Relaxed structures: Ag2Ga with Zn on 9 of 18 Ag sites and Bi on 3 of 9 Ga sites

The cell and atoms relaxed within their starting symmetry. The learned potential PET-MAD chose the sites of any additives.

The crystal (Ag9Bi3Ga6Zn9), relaxed in r2SCAN:
27
Lattice="9.0183 0.4824 -0.4094 -2.3908 7.3925 0.3389 -3.3949 -3.4199 7.5806" pbc="T T T"
Ag 4.517 5.977 0.15
Ag 7.511 3.335 0.489
Ga 0.574 4.704 0.54
Zn 2.893 3.8 0.619
Zn -1.834 5.565 0.841
Bi 0.797 1.073 0.876
Ag 6.306 1.023 1.6
Ag 3.511 1.488 1.872
Ga 5.491 4.28 2.053
Bi 2.234 6.002 2.669
Ag -0.413 -0.897 2.848
Ag -0.667 4.489 3.087
Zn -0.735 1.859 3.353
Ga 1.826 2.289 3.781
Ag 2.325 -0.427 3.899
Zn 4.375 2.98 3.915
Ag 4.502 5.592 4.646
Ga 0.525 -2.195 5.156
Bi -2.607 0.606 5.158
Zn 0.131 3.494 5.413
Zn 4.4 -1.134 5.603
Ag 0.308 0.658 5.58
Zn 3.044 1.116 5.943
Ga 2.742 3.81 5.859
Zn -3.501 3.3 6.656
Ga 1.61 -0.88 7.322
Zn -1.212 3.881 7.631
